Relaxed surfaces of ZnTi4B7Cd3 (P-3m1)

Miller indices refer to the conventional cell with roughly a = 3.0 Å, c = 90.4 Å. A slab's termination, or an adsorbate's site, needn't be the most stable one. Unless it was free, the lattice is the bulk crystal's, which may come from another functional.

A (10-16) slab (112 B, 48 Cd, 64 Ti and 16 Zn atoms), relaxed in r2SCAN with the first 137 atoms held:
240
Lattice="3.0177 0 0 0 92.0307 0 0 0 29.0881" pbc="T T F"
Cd 1.509 33.414 11.684
B 1.509 84.531 11.682
B 0 8.685 11.828
Ti 1.509 13.604 11.795
B 0 18.522 11.761
B 1.509 64.833 11.812
Cd 0 50.374 11.964
Ti 1.509 76.266 12.021
B 0 81.182 11.987
B 1.509 5.354 12.137
Zn 1.509 25.518 12.087
B 0 71.347 12.055
Ti 0 0.492 12.18
Ti 1.509 16.776 12.343
B 0 21.718 12.314
Cd 0 41.833 12.256
B 0 11.864 12.378
Ti 0 63.157 12.407
B 1.509 68.02 12.363
Cd 1.509 58.587 12.5
B 0 84.37 12.538
Cd 1.509 38.942 12.64
B 0 74.526 12.604
Ti 1.509 79.44 12.57
Ti 0 3.612 12.719
B 1.509 8.536 12.687
Zn 1.509 90.221 12.666
B 0 15.042 12.928
Ti 1.509 19.967 12.895
Cd 1.509 30.429 12.936
Cd 0 55.813 12.905
Ti 0 66.275 12.946
B 1.509 71.2 12.913
Ti 1.509 82.63 13.121
B 1.509 11.715 13.236
Cd 0 47.299 13.201
B 0 77.706 13.154
Zn 0 88.051 13.175
B 1.509 1.872 13.302
Ti 0 6.802 13.271
Cd 0 27.655 13.34
Ti 1.509 23.085 13.434
B 0 18.222 13.477
B 1.509 64.524 13.527
Ti 0 69.466 13.497
B 1.509 74.378 13.463
Cd 1.509 44.409 13.585
B 0 80.888 13.704
Ti 1.509 85.75 13.661
Ti 0 9.975 13.82
B 1.509 14.895 13.786
Zn 0 60.724 13.754
B 1.509 5.06 13.854
Cd 1.509 35.868 13.877
B 0 21.409 14.029
Ti 0 72.638 14.046
B 1.509 77.557 14.012
B 1.509 67.72 14.08
B 0 1.711 14.159
Cd 0 52.828 14.157
B 1.509 18.076 14.336
Cd 0 32.969 14.259
B 0 84.086 14.257
B 1.509 8.24 14.404
Ti 0 13.158 14.37
B 0 64.387 14.387
Cd 1.509 49.928 14.54
B 1.509 70.902 14.63
Ti 0 75.821 14.596
B 1.509 80.737 14.562
B 0 4.909 14.712
Zn 0 25.072 14.662
Ti 1.509 0.046 14.755
Cd 1.509 41.388 14.831
Ti 0 16.331 14.919
B 1.509 21.273 14.889
B 0 67.575 14.939
B 1.509 11.418 14.953
Ti 1.509 62.711 14.982
Cd 0 58.142 15.076
Ti 0 78.994 15.145
B 1.509 83.925 15.114
Cd 0 38.497 15.215
B 1.509 74.081 15.18
Zn 0 89.776 15.241
Ti 1.509 3.167 15.295
B 0 8.091 15.262
B 1.509 14.597 15.503
Ti 0 19.522 15.47
Cd 0 29.984 15.511
Cd 1.509 55.367 15.48
Ti 1.509 65.829 15.521
B 0 70.755 15.488
B 1.509 77.261 15.729
Ti 0 82.185 15.697
Ti 1.509 6.357 15.846
B 0 11.27 15.812
Cd 1.509 46.854 15.776
Zn 1.509 87.606 15.75
B 0 1.426 15.878
Cd 1.509 27.21 15.916
Ti 0 22.64 16.01
B 0 73.933 16.038
B 1.509 17.777 16.053
B 0 64.078 16.102
Ti 1.509 69.02 16.073
Cd 0 43.964 16.16
Ti 0 85.305 16.236
Zn 1.509 60.279 16.329
B 1.509 80.442 16.28
B 0 4.615 16.429
Ti 1.509 9.53 16.395
B 0 14.449 16.361
Cd 0 35.423 16.452
B 1.509 20.964 16.604
Ti 1.509 72.193 16.621
B 0 77.112 16.588
B 1.509 1.266 16.734
Cd 1.509 52.383 16.732
B 0 67.275 16.655
Cd 1.509 32.523 16.834
B 1.509 83.64 16.832
Ti 1.509 12.713 16.945
B 0 17.631 16.912
B 0 7.794 16.979
B 1.509 63.942 16.963
Cd 0 49.483 17.115
B 0 80.291 17.138
Zn 1.509 24.627 17.237
B 0 70.457 17.205
Ti 1.509 75.376 17.172
B 1.509 4.464 17.287
Ti 0 91.632 17.33
Cd 0 40.942 17.406
B 0 10.973 17.528
Ti 1.509 15.886 17.494
B 0 20.828 17.464
Cd 0 57.852 6.603
Cd 1.509 60.258 7.443
Ti 0 4.411 7.703
B 1.509 2.828 8.202
Ti 0 7.648 8.234
B 1.509 5.944 8.67
Cd 1.509 56.269 8.681
Ti 0 10.841 8.775
B 0 2.52 8.918
Cd 0 53.764 9.004
B 0 22.247 9.149
B 1.509 9.137 9.207
B 1.509 68.527 9.177
Ti 0 14.03 9.328
Zn 0 61.496 9.323
B 0 5.772 9.547
Cd 1.509 41.286 9.547
Cd 1.509 51.254 9.557
Ti 1.509 0.907 9.675
B 1.509 22.157 9.667
B 0 68.387 9.694
B 1.509 71.745 9.717
B 1.509 12.315 9.758
Ti 0 17.19 9.892
Cd 0 43.843 9.907
Cd 0 58.624 9.933
Ti 1.509 63.585 9.925
Cd 0 38.778 10.01
B 0 8.974 10.091
Ti 1.509 4.063 10.175
B 1.509 15.484 10.314
B 0 71.645 10.267
B 1.509 74.921 10.261
Zn 0 90.528 10.258
Ti 0 20.402 10.378
Ti 1.509 66.673 10.443
B 0 12.161 10.643
B 0 2.301 10.718
Ti 1.509 7.242 10.685
B 0 74.893 10.812
B 1.509 18.638 10.873
Ti 0 23.539 10.9
Cd 1.509 46.14 10.927
B 0 64.958 10.94
Ti 1.509 69.882 10.933
Zn 1.509 88.33 10.859
Ti 0 86.019 11.079
Ti 1.509 10.421 11.236
B 0 15.341 11.197
Cd 0 36.042 11.155
B 0 5.511 11.289
B 1.509 21.855 11.443
Zn 1.509 61.097 11.411
B 1.509 81.311 11.406
B 0 68.145 11.487
Ti 1.509 73.094 11.49
B 1.509 2.155 11.58
Cd 1.509 53.587 11.672
Ti 0 62.262 17.519
B 1.509 67.158 17.543
B 1.509 7.683 17.583
Zn 1.509 89.383 17.647
Ti 1.509 78.57 17.728
B 0 83.496 17.694
B 0 73.631 17.783
Cd 1.509 38.096 17.907
Ti 1.509 19.114 17.967
Ti 0 65.396 18.037
B 1.509 10.868 18.128
B 1.509 70.305 18.089
B 0 14.14 18.158
Ti 1.509 81.741 18.237
Zn 0 87.253 18.215
B 0 76.826 18.318
Cd 0 46.095 18.41
Ti 1.509 22.209 18.505
Cd 0 27.24 18.462
Ti 0 68.61 18.521
B 1.509 73.455 18.649
B 1.509 14.047 18.716
B 0 17.4 18.713
Cd 1.509 43.317 18.734
B 1.509 63.642 18.745
Ti 1.509 84.887 18.742
B 0 80.034 18.88
Cd 1.509 35.028 19.078
Ti 0 71.75 19.07
B 1.509 17.261 19.234
B 1.509 76.671 19.182
B 0 63.553 19.265
Zn 0 24.244 19.401
Cd 1.509 29.798 19.457
Cd 0 32.407 19.453
B 0 83.281 19.491
Ti 0 74.959 19.702
B 1.509 79.89 19.752
Ti 0 78.14 20.243
B 1.509 82.979 20.21
Ti 0 81.406 20.712
Cd 1.509 25.906 20.969
B 1.509 76.376 20.962
B 0 76.299 21.482
Cd 0 28.372 21.689

A (10-18) slab (140 B, 60 Cd, 80 Ti and 20 Zn atoms), relaxed in r2SCAN with the first 196 atoms held:
300
Lattice="3.0177 0 0 0 93.0639 0 0 0 31.6532" pbc="T T F"
B 1.509 77.235 11.607
B 0 3.876 11.68
B 0 73.895 11.731
Ti 0 12.132 11.796
Ti 0 82.153 11.847
Zn 0 89.758 11.813
B 0 20.389 11.912
B 1.509 17.044 12.034
B 0 67.213 11.979
B 1.509 63.868 12.102
Ti 1.509 2.104 12.166
Ti 1.509 72.125 12.217
Zn 1.509 87.563 12.201
B 1.509 10.362 12.282
B 1.509 80.381 12.333
B 0 7.022 12.406
Cd 1.509 57.594 12.443
Ti 0 15.269 12.519
Cd 0 46.285 12.518
B 0 77.038 12.456
Cd 1.509 34.834 12.56
Ti 0 62.162 12.602
Ti 0 85.238 12.559
B 0 0.334 12.652
Zn 0 24.011 12.747
Cd 1.509 43.378 12.742
Cd 0 54.802 12.693
B 0 70.359 12.704
B 1.509 20.205 12.763
Cd 0 31.918 12.782
B 1.509 67.02 12.828
Ti 1.509 5.259 12.893
Ti 1.509 75.273 12.943
B 1.509 13.505 13.006
B 0 10.167 13.131
B 1.509 83.543 13.062
Ti 0 18.425 13.247
B 0 80.183 13.181
Ti 0 65.245 13.313
B 0 3.487 13.379
B 0 73.503 13.429
B 1.509 0.126 13.498
Ti 1.509 8.397 13.617
B 1.509 70.165 13.553
B 1.509 16.65 13.732
Ti 1.509 78.411 13.667
Cd 1.509 40.292 13.818
Cd 0 51.752 13.778
Zn 0 59.659 13.813
B 1.509 63.465 13.797
B 0 13.31 13.856
Cd 0 28.868 13.866
B 0 83.336 13.908
Ti 0 21.508 13.958
Cd 0 37.385 14.042
Cd 1.509 48.836 14
Ti 0 68.401 14.041
Ti 0 91.495 14.001
B 0 6.632 14.104
Cd 1.509 26.076 14.117
B 1.509 3.289 14.227
B 0 76.648 14.154
Ti 1.509 11.545 14.342
B 1.509 73.308 14.278
Ti 1.509 81.566 14.394
Zn 1.509 89.171 14.359
B 1.509 19.802 14.458
B 1.509 66.626 14.526
B 0 16.457 14.581
B 0 63.281 14.648
Ti 0 1.517 14.713
Zn 0 86.976 14.747
B 0 9.775 14.828
Ti 0 71.538 14.764
B 0 79.794 14.879
B 1.509 6.435 14.953
Cd 0 57.007 14.99
B 1.509 76.451 15.003
Ti 1.509 14.682 15.066
Cd 0 34.247 15.107
Cd 1.509 45.698 15.065
Ti 1.509 61.575 15.149
Ti 1.509 84.651 15.105
Cd 1.509 54.215 15.24
B 1.509 92.811 15.199
B 0 19.618 15.31
Zn 1.509 23.424 15.293
Cd 1.509 31.331 15.328
Cd 0 42.791 15.288
B 1.509 69.772 15.251
Ti 0 4.672 15.44
B 0 66.433 15.375
Ti 0 74.686 15.49
B 0 12.918 15.553
B 0 82.956 15.609
B 1.509 9.579 15.677
B 1.509 79.596 15.728
Ti 1.509 17.838 15.793
B 1.509 2.9 15.925
Ti 1.509 64.658 15.86
B 1.509 72.916 15.976
B 0 92.603 16.045
B 0 69.578 16.1
Ti 0 7.81 16.163
Ti 0 77.824 16.213
B 0 16.063 16.278
Cd 1.509 51.165 16.325
B 0 62.878 16.343
B 1.509 12.723 16.402
Cd 1.509 28.281 16.413
Cd 0 39.705 16.365
Zn 1.509 59.071 16.36
Ti 1.509 20.921 16.504
Cd 0 48.249 16.547
B 1.509 82.749 16.455
Ti 1.509 90.908 16.548
Cd 1.509 36.798 16.589
Ti 1.509 67.814 16.587
B 1.509 6.044 16.65
Cd 0 25.489 16.663
B 1.509 76.06 16.701
B 0 2.702 16.774
B 0 72.721 16.825
Ti 0 10.957 16.889
Ti 0 80.979 16.941
Zn 0 88.584 16.906
B 0 19.214 17.005
B 1.509 15.87 17.128
B 0 66.039 17.072
B 1.509 62.694 17.195
Ti 1.509 0.93 17.259
Ti 1.509 70.951 17.311
Zn 1.509 86.389 17.294
B 1.509 9.188 17.375
B 1.509 79.207 17.426
B 0 5.848 17.499
Cd 1.509 56.42 17.537
B 0 75.864 17.549
Ti 0 14.095 17.612
Cd 0 45.111 17.611
Cd 1.509 33.66 17.653
Ti 0 60.988 17.696
Ti 0 84.064 17.652
B 0 92.224 17.745
Zn 0 22.837 17.84
Cd 1.509 42.203 17.835
Cd 0 53.627 17.787
B 0 69.185 17.798
B 1.509 19.031 17.856
Cd 0 30.743 17.875
B 1.509 65.846 17.922
Ti 1.509 4.085 17.987
Ti 1.509 74.099 18.036
B 1.509 12.331 18.1
B 0 8.992 18.224
B 1.509 82.369 18.155
Ti 0 17.25 18.34
B 0 79.009 18.274
Ti 0 64.071 18.407
B 0 2.313 18.472
B 0 72.329 18.522
B 1.509 68.991 18.647
B 1.509 92.016 18.591
Ti 1.509 7.223 18.71
B 1.509 15.476 18.825
Ti 1.509 77.237 18.76
B 0 12.136 18.949
Cd 1.509 39.118 18.912
Cd 0 50.578 18.872
Zn 0 58.484 18.907
B 1.509 62.29 18.89
Cd 0 27.694 18.96
B 0 82.161 19.001
Ti 0 20.334 19.051
Cd 0 36.21 19.135
Cd 1.509 47.661 19.093
Ti 0 67.227 19.134
Ti 0 90.321 19.095
B 0 5.457 19.197
Cd 1.509 24.901 19.21
B 0 75.473 19.247
B 1.509 2.114 19.32
Ti 1.509 10.37 19.436
B 1.509 72.134 19.371
Ti 1.509 80.391 19.487
Zn 1.509 87.997 19.453
B 1.509 18.627 19.551
B 1.509 65.452 19.619
B 0 15.282 19.674
B 0 62.107 19.742
Ti 0 0.343 19.806
Zn 0 85.802 19.841
B 0 8.601 19.922
Ti 0 70.364 19.857
B 1.509 5.261 20.046
B 0 78.62 19.973
Cd 0 56.277 7.227
Cd 1.509 58.94 7.384
B 0 1.248 7.839
Ti 1.509 6.371 7.92
B 1.509 1.165 8.326
B 0 4.776 8.325
Cd 0 53.381 8.332
Ti 1.509 9.543 8.633
Cd 1.509 50.892 8.741
Zn 0 60.799 8.936
B 0 7.823 8.982
B 1.509 4.462 9.065
Ti 0 92.448 9.068
Cd 0 48.435 9.2
Ti 1.509 12.695 9.354
Ti 1.509 82.632 9.42
Zn 1.509 90.107 9.484
Ti 0 2.693 9.592
B 1.509 20.905 9.637
B 0 10.967 9.693
B 1.509 67.703 9.682
B 1.509 7.607 9.847
B 0 81.034 9.822
Cd 1.509 46.019 9.87
Cd 0 58.087 9.946
Zn 0 87.972 9.862
Cd 1.509 55.426 10.013
B 1.509 0.883 10.088
Ti 1.509 15.818 10.094
Cd 0 43.48 10.088
Ti 1.509 62.708 10.149
Ti 1.509 85.735 10.059
B 0 20.785 10.15
B 0 67.536 10.193
Ti 0 5.866 10.375
B 0 14.091 10.42
B 1.509 70.867 10.379
B 1.509 80.691 10.542
B 0 84.086 10.482
B 1.509 10.757 10.565
B 1.509 4.074 10.819
Ti 1.509 18.998 10.76
Ti 1.509 65.783 10.842
B 0 70.753 10.927
B 0 0.71 10.955
Ti 0 8.988 11.061
Cd 0 40.692 11.121
B 1.509 74.051 11.143
B 0 17.209 11.155
B 0 64.039 11.237
Ti 0 78.938 11.179
B 1.509 13.899 11.295
Cd 1.509 52.441 11.282
Zn 1.509 60.211 11.288
B 1.509 83.882 11.348
Cd 1.509 38.044 11.442
Ti 1.509 22.1 11.452
Ti 1.509 68.955 11.511
Ti 1.509 92.082 11.488
B 1.509 7.228 11.568
Ti 1.509 13.54 20.141
B 1.509 75.3 20.117
Ti 1.509 83.565 20.117
Cd 1.509 44.446 20.211
Ti 1.509 60.396 20.2
B 0 18.456 20.416
Zn 1.509 22.284 20.366
Cd 1.509 30.054 20.372
B 1.509 68.6 20.36
B 1.509 8.449 20.516
Cd 0 41.797 20.532
B 0 65.287 20.499
Ti 0 73.499 20.56
B 0 11.742 20.725
Ti 1.509 16.712 20.811
B 1.509 78.325 20.765
B 0 81.822 20.776
Ti 1.509 63.499 20.892
B 1.509 71.758 21.087
B 0 68.401 21.233
B 1.509 11.631 21.274
Ti 0 76.691 21.25
B 1.509 81.698 21.285
B 0 14.958 21.459
Ti 1.509 19.787 21.505
B 0 61.71 21.503
Cd 1.509 27.068 21.641
Cd 0 39.009 21.565
Ti 1.509 66.681 21.56
Cd 0 24.408 21.707
Cd 1.509 36.47 21.782
B 1.509 74.95 21.893
B 1.509 14.791 21.971
B 1.509 61.591 22.016
B 0 71.538 21.952
Ti 1.509 69.815 22.292
Cd 0 34.055 22.456
B 0 74.597 22.603
Zn 0 21.697 22.715
Cd 1.509 31.598 22.914
Ti 1.509 73.008 23.011
Cd 0 29.109 23.327
Cd 1.509 23.552 24.27
Cd 0 26.215 24.429
